Relaxed surfaces of LiBe4BN4 (Pmmn)

Miller indices refer to the conventional cell with roughly a = 5.7 Å, b = 5.7 Å, c = 4.0 Å. A slab's termination, or an adsorbate's site, needn't be the most stable one. Unless it was free, the lattice is the bulk crystal's, which may come from another functional.

A (021) slab (10 B, 40 Be, 10 Li and 40 N atoms), relaxed in r2SCAN:
100
Lattice="5.6233 0 0 0 10.0862 0 0 0 25.0924" pbc="T T F"
Li 1.406 6.469 6.691
N 4.217 3.223 7.206
Be 2.821 2.24 7.303
Be 5.614 2.24 7.303
N 1.406 3.316 7.267
Be 2.87 4.247 7.301
Be 5.565 4.247 7.301
Be 0.052 9.156 7.273
Be 2.759 9.156 7.273
B 4.217 6.587 7.523
N 4.217 8.137 7.528
N 1.406 8.309 7.562
N 2.948 5.917 7.74
N 5.487 5.917 7.74
N 0.102 0.65 7.873
N 2.71 0.65 7.873
B 1.406 0.283 8.432
Be 0.222 7.461 8.451
Be 2.59 7.461 8.451
Li 4.217 9.843 8.521
Li 1.406 3.251 9.225
Be 2.855 5.589 9.405
Be 5.58 5.589 9.405
Be 2.902 1.006 9.707
Be 5.533 1.006 9.707
N 1.406 10.052 9.902
B 4.217 3.232 9.974
N 4.217 4.719 10.118
N 2.933 2.601 10.216
N 5.502 2.601 10.216
N 1.406 5.095 10.206
N 0.125 7.322 10.188
N 2.687 7.322 10.188
N 4.217 9.997 10.322
Be 0.024 9.012 10.48
Be 2.788 9.012 10.48
B 1.406 6.616 10.73
Li 4.217 6.437 10.88
Be 0.152 4.172 10.97
Be 2.66 4.172 10.97
Li 1.406 0.085 11.742
Be 2.86 2.29 11.838
Be 5.575 2.29 11.838
B 4.217 9.971 11.904
Be 2.832 7.597 12.146
Be 5.603 7.597 12.146
N 1.406 6.618 12.339
N 2.925 9.249 12.402
N 5.51 9.249 12.402
N 4.217 1.36 12.499
N 1.406 1.739 12.593
N 0.114 3.935 12.691
N 2.698 3.935 12.691
N 4.217 6.566 12.754
Be 0.02 5.587 12.947
Be 2.791 5.587 12.947
B 1.406 3.213 13.188
Be 0.048 0.808 13.255
Be 2.763 0.808 13.255
Li 4.217 3.013 13.35
Be 2.963 9.012 14.122
Be 5.472 9.012 14.122
Li 1.406 6.747 14.212
B 4.217 6.569 14.362
Be 2.835 4.173 14.612
Be 5.6 4.173 14.612
N 1.406 3.187 14.77
N 0.121 0.497 14.877
N 2.69 0.497 14.877
N 2.936 5.863 14.904
N 5.499 5.863 14.904
N 4.217 8.09 14.886
N 1.406 8.465 14.974
B 1.406 9.953 15.118
N 4.217 3.133 15.191
Be 0.091 2.092 15.385
Be 2.721 2.092 15.385
Be 0.043 7.596 15.688
Be 2.769 7.596 15.688
Li 4.217 9.934 15.867
Li 1.406 3.341 16.572
Be 3.033 5.723 16.642
Be 5.402 5.723 16.642
B 4.217 2.815 16.661
N 2.913 2.448 17.22
N 5.522 2.448 17.22
N 0.136 7.267 17.352
N 2.676 7.267 17.352
N 4.217 4.876 17.531
N 1.406 5.047 17.565
B 1.406 6.597 17.57
Be 0.009 0.858 17.79
Be 2.803 0.858 17.79
Be 2.864 4.029 17.819
Be 5.571 4.029 17.819
Be 0.059 8.937 17.791
Be 2.753 8.937 17.791
N 4.217 9.868 17.826
N 1.406 9.962 17.886
Li 4.217 6.716 18.401

A (201) slab (10 B, 40 Be, 10 Li and 40 N atoms), relaxed in r2SCAN:
100
Lattice="5.7659 0 0 0 10.0054 0 0 0 24.585" pbc="T T F"
Li 4.324 7.044 6.837
Be 2.993 4.192 7.315
Be 5.656 4.192 7.315
Be 2.993 9.268 7.285
Be 5.656 9.268 7.285
N 4.324 0.337 7.447
B 4.324 1.856 7.42
N 1.441 4.979 7.439
N 1.441 9.941 7.602
N 3.064 2.524 7.66
N 5.585 2.524 7.66
N 4.324 5.199 7.692
N 0.112 7.754 7.781
N 2.771 7.754 7.781
Be 0.26 6.072 8.028
Be 2.623 6.072 8.028
Li 1.441 3.181 8.067
Be 0.332 1.034 8.239
Be 2.551 1.034 8.239
B 1.441 8.407 8.26
Li 4.324 0.357 9.444
Be 3.122 2.721 9.431
Be 5.527 2.721 9.431
B 4.324 5.231 9.365
Be 3.145 7.646 9.439
Be 5.503 7.646 9.439
N 1.441 8.484 9.812
N 3.039 5.95 9.873
N 5.61 5.95 9.873
N 0.142 1.142 10.034
N 2.741 1.142 10.034
N 1.441 3.341 9.977
N 4.324 3.776 9.963
N 4.324 8.635 10.169
Li 1.441 6.698 10.386
Be 0.223 9.406 10.525
Be 2.66 9.406 10.525
B 1.441 1.896 10.56
Be 0.235 4.412 10.56
Be 2.648 4.412 10.56
Be 3.122 6.152 11.673
Be 5.527 6.152 11.673
B 4.324 8.627 11.729
Be 3.115 1.082 11.76
Be 5.534 1.082 11.76
Li 4.324 3.828 11.831
N 1.441 1.89 12.117
N 3.03 9.371 12.235
N 5.619 9.371 12.235
N 0.147 4.581 12.35
N 2.736 4.581 12.35
N 1.441 6.775 12.279
N 4.324 7.178 12.306
N 4.324 2.057 12.468
Li 1.441 0.119 12.754
Be 0.232 2.865 12.825
Be 2.651 2.865 12.825
B 1.441 5.325 12.856
Be 0.239 7.8 12.912
Be 2.644 7.8 12.912
B 4.324 2.05 14.025
Be 3.117 9.54 14.025
Be 5.531 9.54 14.025
Be 3.106 4.546 14.06
Be 5.542 4.546 14.06
Li 4.324 7.254 14.199
N 1.441 5.317 14.416
N 1.441 0.171 14.622
N 4.324 0.606 14.608
N 3.025 2.805 14.551
N 5.624 2.805 14.551
N 0.156 8.002 14.712
N 2.727 8.002 14.712
N 4.324 5.468 14.773
Li 1.441 3.589 15.141
Be 0.263 6.306 15.146
Be 2.62 6.306 15.146
Be 0.239 1.225 15.154
Be 2.644 1.225 15.154
B 1.441 8.721 15.22
Be 3.215 2.913 16.346
Be 5.434 2.913 16.346
B 4.324 5.545 16.325
Li 4.324 0.765 16.518
Be 3.143 7.88 16.557
Be 5.506 7.88 16.557
N 2.995 6.198 16.804
N 5.654 6.198 16.804
N 0.181 1.423 16.925
N 2.702 1.423 16.925
N 1.441 8.753 16.893
N 4.324 4.011 16.983
N 1.441 3.609 17.138
N 4.324 8.973 17.146
B 1.441 2.091 17.165
Be 0.11 4.684 17.3
Be 2.773 4.684 17.3
Be 0.11 9.76 17.27
Be 2.773 9.76 17.27
Li 1.441 6.908 17.748
